Relaxed crystal structures

GdBi(PO4)2 (I-4m2), relaxed in r2SCAN:
{"group": "I-4m2", "cell": {"a": 7.053, "c": 6.15}, "sites": [["Gd", "2a", 0, 0, 0], ["Bi", "2c", 0, 0.5, 0.25], ["P", "2b", 0, 0, 0.5], ["P", "2d", 0, 0.5, 0.75], ["O", "8i", 0.1699, 0, 0.6581], ["O", "8i", 0.3263, 0, 0.0967]]}

GdBiSc2O6 (Pmn21), relaxed in r2SCAN:
{"group": "Pmn2_1", "cell": {"a": 7.972, "b": 5.831, "c": 5.512}, "sites": [["Gd", "2a", 0, 0.816, 0.983], ["Bi", "2a", 0, 0.281, 0.5103], ["Sc", "4b", 0.2463, 0.7377, 0.5016], ["O", "2a", 0, 0.1976, 0.1182], ["O", "2a", 0, 0.7241, 0.3807], ["O", "4b", 0.1873, 0.0488, 0.6994], ["O", "4b", 0.1952, 0.5686, 0.8272]]}

GdBiSc2O6 (P21/m), relaxed in r2SCAN:
{"group": "P2_1/m", "cell": {"a": 5.807, "b": 7.982, "c": 5.519, "beta": 89.38}, "sites": [["Gd", "2e", 0.0563, 0.25, 0.9863], ["Bi", "2e", 0.5436, 0.25, 0.5137], ["Sc", "2c", 0, 0, 0.5], ["Sc", "2b", 0.5, 0, 0], ["O", "2e", 0.4496, 0.25, 0.1182], ["O", "2e", 0.9665, 0.25, 0.3817], ["O", "4f", 0.3024, 0.0647, 0.6946], ["O", "4f", 0.8119, 0.0548, 0.8188]]}

GdBiAl2O6 (R3), relaxed in r2SCAN:
{"group": "R3", "cell": {"a": 5.327, "c": 12.942}, "sites": [["Bi", "3a", 0, 0, 0], ["Gd", "3a", 0, 0, 0.4918], ["Al", "3a", 0, 0, 0.2363], ["Al", "3a", 0, 0, 0.7345], ["O", "9b", 0.5562, 0.0027, 0.9815], ["O", "9b", 0.9917, 0.4322, 0.4789]]}

GdBiV2O8 (I-4), relaxed in r2SCAN:
{"group": "I-4", "cell": {"a": 5.096, "c": 11.501}, "sites": [["V", "2a", 0, 0, 0], ["V", "2c", 0, 0.5, 0.25], ["Gd", "2b", 0, 0, 0.5], ["Bi", "2d", 0, 0.5, 0.75], ["O", "8g", 0.25, 0.1433, 0.078], ["O", "8g", 0.8633, 0.7506, 0.3303]]}

GdBiCr2O6 (Pmc21), relaxed in r2SCAN:
{"group": "Pmc2_1", "cell": {"a": 7.681, "b": 5.353, "c": 5.541}, "sites": [["Gd", "2a", 0, 0.736, 0.056], ["Bi", "2b", 0.5, 0.759, 0.952], ["Cr", "4c", 0.2462, 0.2504, -0.0026], ["O", "2a", 0, 0.8441, 0.4697], ["O", "2b", 0.5, 0.6605, 0.519], ["O", "4c", 0.1967, 0.453, 0.2912], ["O", "4c", 0.2884, 0.0556, 0.6955]]}

GdBiNb2O8 (C2), relaxed in r2SCAN:
{"group": "I2", "cell": {"a": 5.422, "b": 11.21, "c": 5.13, "beta": 94.44}, "sites": [["Gd", "2a", 0, 0.1205, 0], ["Bi", "2b", 0, 0.3813, 0.5], ["Nb", "2a", 0, 0.6441, 0], ["Nb", "2b", 0, 0.8529, 0.5], ["O", "4c", 0.7624, 0.7152, 0.2108], ["O", "4c", 0.7423, 0.2802, 0.7957], ["O", "4c", 0.651, 0.4578, 0.244], ["O", "4c", 0.841, 0.542, 0.7566]]}

GdBiMn2O6 (Pmc21), relaxed in r2SCAN:
{"group": "Pmc2_1", "cell": {"a": 7.522, "b": 5.368, "c": 5.862}, "sites": [["Gd", "2a", 0, 0.7324, 0.078], ["Bi", "2b", 0.5, 0.7594, 0.9343], ["Mn", "4c", 0.2467, 0.2479, -0.0002], ["O", "2a", 0, 0.8546, 0.4677], ["O", "2b", 0.5, 0.6546, 0.5249], ["O", "4c", 0.1961, 0.4621, 0.3196], ["O", "4c", 0.2904, 0.0488, 0.6737]]}
